Relaxed crystal structures

RbGeI2Cl (Cm), relaxed in r2SCAN+rVV10:
{"group": "Cm", "cell": {"a": 8.385, "b": 8.319, "c": 5.325, "beta": 89.15}, "sites": [["Rb", "2a", 0, 0, 0], ["Ge", "2a", 0.48, 0, 0.4537], ["I", "4b", 0.2486, 0.2502, 0.503], ["Cl", "2a", 0.4879, 0, 0.021]]}

RbGeI3 (R3m), relaxed in r2SCAN+rVV10:
{"group": "R3m", "cell": {"a": 8.259, "c": 10.472}, "sites": [["Rb", "3a", 0, 0, 0], ["Ge", "3a", 0, 0, 0.48], ["I", "9b", 0.1664, 0.8336, 0.3473]]}

RbSnI3 (Pnma), relaxed in r2SCAN+rVV10:
{"group": "Pnma", "cell": {"a": 8.875, "b": 12.03, "c": 8.053}, "sites": [["Rb", "4c", 0.0968, 0.25, 0.9571], ["Sn", "4b", 0, 0, 0.5], ["I", "4c", 0.4828, 0.25, 0.1067], ["I", "8d", 0.3108, 0.0492, 0.6766]]}

CsRbSn2I6 (P21/m), relaxed in r2SCAN+rVV10:
{"group": "P2_1/m", "cell": {"a": 8.861, "b": 12.194, "c": 8.21, "beta": 89.5}, "sites": [["Rb", "2e", 0.0856, 0.25, 0.9626], ["Cs", "2e", 0.5856, 0.25, 0.5326], ["Sn", "2c", 0, 0, 0.5], ["Sn", "2b", 0.5, 0, 0], ["I", "2e", 0.4827, 0.25, 0.0785], ["I", "2e", 1.0046, 0.25, 0.4093], ["I", "4f", 0.3034, 0.0374, 0.6881], ["I", "4f", 0.81, 0.0442, 0.8187]]}

CsRbSn2I6 (Pmc21), relaxed in r2SCAN+rVV10:
{"group": "Pmc2_1", "cell": {"a": 12.201, "b": 8.175, "c": 8.885}, "sites": [["Rb", "2a", 0, 0.7149, 0.09], ["Cs", "2b", 0.5, 0.7882, 0.9127], ["Sn", "4c", 0.2468, 0.2529, -0.0075], ["I", "2a", 0, 0.8452, 0.4851], ["I", "2b", 0.5, 0.6741, 0.4963], ["I", "4c", 0.2008, 0.4329, 0.3088], ["I", "4c", 0.2827, 0.0685, 0.6924]]}

CsRbSn2I6 (Pmn21), relaxed in r2SCAN+rVV10:
{"group": "Pmn2_1", "cell": {"a": 12.196, "b": 8.963, "c": 8.102}, "sites": [["Rb", "2a", 0, 0.849, 0.963], ["Cs", "2a", 0, 0.3328, 0.5425], ["Sn", "4b", 0.2471, 0.7487, 0.506], ["I", "2a", 0, 0.2447, 0.0758], ["I", "2a", 0, 0.7398, 0.4029], ["I", "4b", 0.2113, 0.0451, 0.6838], ["I", "4b", 0.2051, 0.5718, 0.824]]}

CsRbSn2I4Br2 (Pmc21), relaxed in r2SCAN+rVV10:
{"group": "Pmc2_1", "cell": {"a": 11.392, "b": 8.355, "c": 8.816}, "sites": [["Rb", "2a", 0, 0.7532, 0.09], ["Cs", "2b", 0.5, 0.7471, 0.9223], ["Sn", "4c", 0.2469, 0.2506, 0.0018], ["Br", "2a", 0, 0.8461, 0.4784], ["Br", "2b", 0.5, 0.6735, 0.5152], ["I", "4c", 0.1953, 0.4464, 0.3046], ["I", "4c", 0.291, 0.0552, 0.7062]]}

CsRbSn2I4Br2 (P21), relaxed in r2SCAN+rVV10:
{"group": "P2_1", "cell": {"a": 8.331, "b": 8.825, "c": 11.467, "beta": 89.61}, "sites": [["Rb", "2a", 0.7505, 0.09, -0.0012], ["Cs", "2a", 0.7499, 0.9169, 0.4989], ["Sn", "2a", 0.2584, 0.0001, 0.2503], ["Sn", "2a", 0.243, -0.0017, 0.757], ["Br", "2a", 0.151, 0.9758, 0.991], ["Br", "2a", 0.3286, 0.0119, 0.4891], ["I", "2a", 0.4492, 0.3054, 0.1962], ["I", "2a", 0.4393, 0.302, 0.8063], ["I", "2a", 0.0619, 0.7034, 0.2914], ["I", "2a", 0.0533, 0.7007, 0.7093]]}

CsRb3Sn4I12 (Im-3), relaxed in r2SCAN+rVV10:
{"group": "Im-3", "cell": {"a": 12.179}, "sites": [["Cs", "2a", 0, 0, 0], ["Rb", "6b", 0, 0.5, 0.5], ["Sn", "8c", 0.25, 0.25, 0.25], ["I", "24g", 0, 0.2851, 0.2092]]}

CsRbSnGeI4Br2 (P21), relaxed in r2SCAN+rVV10:
{"group": "P2_1", "cell": {"a": 8.527, "b": 11.351, "c": 8.443, "beta": 90.35}, "sites": [["Rb", "2a", 0.0742, 0.25, 1.0037], ["Cs", "2a", 0.5614, 0.2474, 0.4861], ["Sn", "2a", -0.0001, 0.0045, 0.4834], ["Ge", "2a", 0.5073, 0.0253, -0.0072], ["Br", "2a", 0.488, 0.2391, 0.0631], ["Br", "2a", -0.0106, 0.2443, 0.4057], ["I", "2a", 0.296, 0.0402, 0.7264], ["I", "2a", 0.7104, 0.9549, 0.2882], ["I", "2a", 0.783, 0.0428, 0.8072], ["I", "2a", 0.2084, 0.9541, 0.2075]]}

CsRbSn2I5Br (Pmc21), relaxed in r2SCAN+rVV10:
{"group": "Pmc2_1", "cell": {"a": 11.806, "b": 8.279, "c": 8.832}, "sites": [["Cs", "2a", 0, 0.2222, 0], ["Rb", "2b", 0.5, 0.2527, 0.1697], ["Sn", "4c", 0.2624, 0.2505, 0.5811], ["I", "2a", 0, 0.3221, 0.5772], ["I", "4c", 0.2204, 0.0585, 0.2769], ["I", "4c", 0.3072, 0.4378, 0.884], ["Br", "2b", 0.5, 0.1546, 0.5555]]}

CsRbSn2I6 (Pmc21), relaxed in r2SCAN:
{"group": "Pmc2_1", "cell": {"a": 12.302, "b": 8.37, "c": 9.086}, "sites": [["Rb", "2a", 0, 0.7226, 0.086], ["Cs", "2b", 0.5, 0.7852, 0.9154], ["Sn", "4c", 0.2472, 0.2579, -0.0231], ["I", "2a", 0, 0.8391, 0.4819], ["I", "2b", 0.5, 0.6729, 0.5005], ["I", "4c", 0.2007, 0.4414, 0.3091], ["I", "4c", 0.2825, 0.0682, 0.6998]]}
